Relaxed structures: NaAg3HfS4

One point defect at a time was put into NaAg3HfS4: Na vacancy; Ag vacancy. The perfect cell has 36 atoms. Its lattice was held, and the atoms relaxed.

A neutral Na vacancy in NaAg3HfS4 (P-43m), 36-atom cell, relaxed in r2SCAN:
{"group": "I-43m", "cell": {"a": 12.216}, "sites": [["Ag", "24g", 0.0013, 0.2492, 0.2492], ["Hf", "8c", 0.2484, 0.2484, 0.7516], ["Na", "6b", 0, 0, 0.5], ["S", "8c", 0.1386, 0.1386, 0.1386], ["S", "24g", 0.1349, 0.1349, 0.6364]]}

A neutral Na vacancy in NaAg3HfS4 (P-43m), 36-atom cell, relaxed in PBEsol:
{"group": "I-43m", "cell": {"a": 12.042}, "sites": [["Ag", "24g", 0.0005, 0.2486, 0.2486], ["Hf", "8c", 0.2495, 0.2495, 0.7505], ["Na", "6b", 0, 0, 0.5], ["S", "8c", 0.1359, 0.1359, 0.1359], ["S", "24g", 0.1347, 0.1347, 0.6349]]}

A neutral Ag vacancy in NaAg3HfS4 (P-43m), 36-atom cell, relaxed in r2SCAN:
{"group": "I-42m", "cell": {"a": 12.216, "c": 12.216}, "sites": [["Ag", "2a", 0, 0, 0], ["Ag", "4c", 0, 0.5, 0], ["Ag", "16j", 0.0075, 0.2491, 0.7493], ["Hf", "4d", 0, 0.5, 0.25], ["Hf", "4e", 0, 0, 0.2569], ["Na", "8i", 0.249, 0.249, 0.5035], ["S", "8i", 0.113, 0.113, 0.1391], ["S", "8i", 0.1144, 0.1144, 0.6335], ["S", "16j", 0.1117, 0.3843, 0.3639]]}

A neutral Ag vacancy in NaAg3HfS4 (P-43m), 36-atom cell, relaxed in PBEsol:
{"group": "I-42m", "cell": {"a": 12.042, "c": 12.042}, "sites": [["Ag", "2a", 0, 0, 0], ["Ag", "4c", 0, 0.5, 0], ["Ag", "16j", 0.006, 0.2495, 0.7506], ["Hf", "4d", 0, 0.5, 0.25], ["Hf", "4e", 0, 0, 0.2549], ["Na", "8i", 0.2489, 0.2489, 0.5032], ["S", "8i", 0.1143, 0.1143, 0.1367], ["S", "8i", 0.1161, 0.1161, 0.6354], ["S", "16j", 0.1127, 0.3831, 0.365]]}
